Relaxed structures: P-3m1 HfS2(0001) on Fm-3m SrCl2(111)

7 cells of HfS2(0001) on 4 of SrCl2(111), with [41-50] along [10-1]; the film is strained by +2.5% and +2.5% in the plane and −1.6% along its normal. The learned potential PET-MAD placed the film on the substrate, for up to three pairs of terminations. DFT then relaxed up to 6 Å on each side of the interface, with the rest of the substrate held and the rest of the film rigid, and the same atoms of each slab alone.

The interface (40 Cl, 28 Hf, 56 S and 20 Sr atoms), relaxed in r2SCAN+rVV10:
144
Lattice="9.846 0 0 -4.923 8.5269 0 0 0 56" pbc="T T F"
Cl 2.463 1.424 7.283
Cl 7.386 1.424 7.283
Cl 0.002 5.687 7.283
Cl 4.925 5.687 7.283
Sr -0.002 2.84 8.386
Sr 4.921 2.84 8.386
Sr -2.464 7.103 8.386
Sr 2.459 7.103 8.386
Cl 0 0.001 9.386
Cl 4.923 0.001 9.386
Cl -2.461 4.264 9.386
Cl 2.462 4.264 9.386
Cl -0.001 2.842 11.383
Cl 4.921 2.842 11.383
Cl -2.463 7.105 11.383
Cl 2.46 7.105 11.383
Sr 0 0 12.383
Sr 4.923 0 12.383
Sr -2.462 4.263 12.383
Sr 2.462 4.263 12.383
Cl 2.462 1.421 13.388
Cl 7.385 1.421 13.388
Cl 0 5.685 13.388
Cl 4.923 5.685 13.388
Cl 0 0 15.397
Cl 4.923 0 15.397
Cl -2.462 4.263 15.397
Cl 2.462 4.263 15.397
Sr 2.462 1.421 16.402
Sr 7.385 1.421 16.402
Sr 0 5.685 16.402
Sr 4.923 5.685 16.402
Cl 0 2.842 17.407
Cl 4.923 2.842 17.407
Cl -2.462 7.106 17.407
Cl 2.462 7.106 17.407
Cl 2.462 1.421 19.417
Cl 7.385 1.421 19.417
Cl 0 5.685 19.417
Cl 4.923 5.685 19.417
Sr 0 2.842 20.422
Sr 4.923 2.842 20.422
Sr -2.462 7.106 20.422
Sr 2.462 7.106 20.422
Cl -2.461 4.262 21.426
Cl 2.464 4.267 21.42
Cl 0.003 8.522 21.422
Cl 4.918 8.526 21.421
Cl 0.022 2.837 23.409
Cl 4.918 2.821 23.41
Cl -2.462 7.122 23.409
Cl 2.464 7.106 23.426
Sr 0.009 0.002 24.387
Sr 4.922 0.001 24.393
Sr -2.454 4.26 24.39
Sr 2.465 4.252 24.385
Cl 7.412 1.444 25.434
Cl 4.937 5.65 25.408
Cl -0.025 5.692 25.429
Cl 2.464 1.415 25.492
S 0.345 1.638 28.545
S 3.887 2.888 28.546
S 7.399 4.086 28.526
S -1.731 7.726 28.539
S 6.693 0.409 28.582
S 1.091 5.302 28.586
S 4.57 6.533 28.599
Hf 2.476 1.24 29.914
Hf 5.99 2.454 29.935
Hf -0.333 3.676 29.937
Hf -3.153 6.117 29.941
Hf 8.8 0.024 29.988
Hf 3.185 4.896 29.989
Hf 0.365 7.325 29.975
S 4.571 0.844 31.338
S 8.094 2.072 31.35
S 1.768 3.248 31.344
S -1.051 5.694 31.347
S -3.834 8.153 31.344
S 5.31 4.482 31.352
S 2.47 6.926 31.385
S 6.695 0.426 34.372
S 0.366 1.644 34.372
S 3.882 2.862 34.372
S 7.398 4.08 34.372
S 1.069 5.298 34.372
S 4.585 6.516 34.372
S -1.744 7.734 34.372
Hf 8.805 0.021 35.766
Hf 2.476 1.239 35.766
Hf 5.992 2.457 35.766
Hf -0.338 3.675 35.766
Hf 3.179 4.893 35.766
Hf -3.151 6.111 35.766
Hf 0.366 7.33 35.766
S 4.585 0.833 37.159
S 8.101 2.051 37.159
S 1.771 3.269 37.159
S 5.288 4.487 37.159
S -1.042 5.705 37.159
S 2.475 6.923 37.159
S -3.855 8.142 37.159
S 6.695 0.426 40.165
S 0.366 1.644 40.165
S 3.882 2.862 40.165
S 7.398 4.08 40.165
S 1.069 5.298 40.165
S 4.585 6.516 40.165
S -1.744 7.734 40.165
Hf 8.805 0.021 41.559
Hf 2.476 1.239 41.559
Hf 5.992 2.457 41.559
Hf -0.338 3.675 41.559
Hf 3.179 4.893 41.559
Hf -3.151 6.111 41.559
Hf 0.366 7.33 41.559
S 4.585 0.833 42.952
S 8.101 2.051 42.952
S 1.771 3.269 42.952
S 5.288 4.487 42.952
S -1.042 5.705 42.952
S 2.475 6.923 42.952
S -3.855 8.142 42.952
S 6.7 0.423 45.962
S 0.371 1.641 45.962
S 3.887 2.859 45.962
S 7.403 4.077 45.962
S 1.074 5.295 45.962
S 4.59 6.513 45.962
S -1.739 7.731 45.962
Hf 8.815 0.014 47.353
Hf 2.485 1.232 47.353
Hf 6.002 2.45 47.353
Hf -0.328 3.668 47.353
Hf 3.188 4.886 47.353
Hf -3.141 6.104 47.353
Hf 0.375 7.322 47.353
S 4.591 0.832 48.745
S 8.108 2.05 48.745
S 1.778 3.268 48.745
S 5.295 4.486 48.745
S -1.035 5.704 48.745
S 2.481 6.923 48.745
S -3.848 8.141 48.745

The strained slab of P-3m1 HfS2(0001) alone (28 Hf and 56 S atoms), relaxed in r2SCAN+rVV10:
84
Lattice="9.846 0 0 -4.923 8.5269 0 0 0 33.6" pbc="T T F"
S 6.704 0.411 6.71
S 0.374 1.628 6.709
S 3.89 2.847 6.709
S 7.407 4.065 6.709
S 1.077 5.284 6.709
S 4.593 6.502 6.71
S -1.736 7.72 6.709
Hf 8.813 0.003 8.107
Hf 2.484 1.222 8.105
Hf 6.001 2.44 8.106
Hf -0.328 3.658 8.104
Hf 3.188 4.876 8.104
Hf -3.142 6.094 8.106
Hf 0.374 7.313 8.107
S 4.593 0.817 9.503
S 8.109 2.035 9.502
S 1.78 3.253 9.502
S 5.296 4.471 9.502
S -1.033 5.688 9.502
S 2.483 6.906 9.503
S -3.846 8.125 9.503
S 6.7 0.417 12.5
S 0.371 1.635 12.5
S 3.887 2.853 12.5
S 7.404 4.071 12.5
S 1.074 5.289 12.5
S 4.59 6.507 12.5
S -1.739 7.726 12.5
Hf 8.81 0.012 13.893
Hf 2.481 1.23 13.893
Hf 5.997 2.448 13.893
Hf -0.333 3.666 13.893
Hf 3.184 4.885 13.893
Hf -3.146 6.103 13.893
Hf 0.371 7.321 13.893
S 4.59 0.824 15.287
S 8.106 2.042 15.287
S 1.777 3.26 15.287
S 5.293 4.478 15.287
S -1.037 5.697 15.287
S 2.48 6.915 15.287
S -3.85 8.133 15.287
S 6.7 0.417 18.293
S 0.371 1.635 18.293
S 3.887 2.853 18.293
S 7.404 4.071 18.293
S 1.074 5.289 18.293
S 4.59 6.507 18.293
S -1.739 7.726 18.293
Hf 8.81 0.012 19.686
Hf 2.481 1.23 19.686
Hf 5.997 2.448 19.686
Hf -0.333 3.666 19.686
Hf 3.184 4.885 19.686
Hf -3.146 6.103 19.686
Hf 0.371 7.321 19.686
S 4.59 0.824 21.08
S 8.106 2.042 21.08
S 1.777 3.26 21.08
S 5.293 4.478 21.08
S -1.037 5.697 21.08
S 2.48 6.915 21.08
S -3.85 8.133 21.08
S 6.705 0.414 24.09
S 0.376 1.632 24.09
S 3.892 2.85 24.09
S 7.409 4.068 24.09
S 1.079 5.286 24.09
S 4.595 6.504 24.09
S -1.734 7.723 24.09
Hf 8.82 0.005 25.481
Hf 2.49 1.223 25.481
Hf 6.007 2.441 25.481
Hf -0.323 3.659 25.481
Hf 3.194 4.877 25.481
Hf -3.136 6.095 25.481
Hf 0.381 7.314 25.481
S 4.596 0.823 26.872
S 8.113 2.041 26.872
S 1.783 3.259 26.872
S 5.3 4.478 26.872
S -1.03 5.696 26.872
S 2.487 6.914 26.872
S -3.843 8.132 26.872
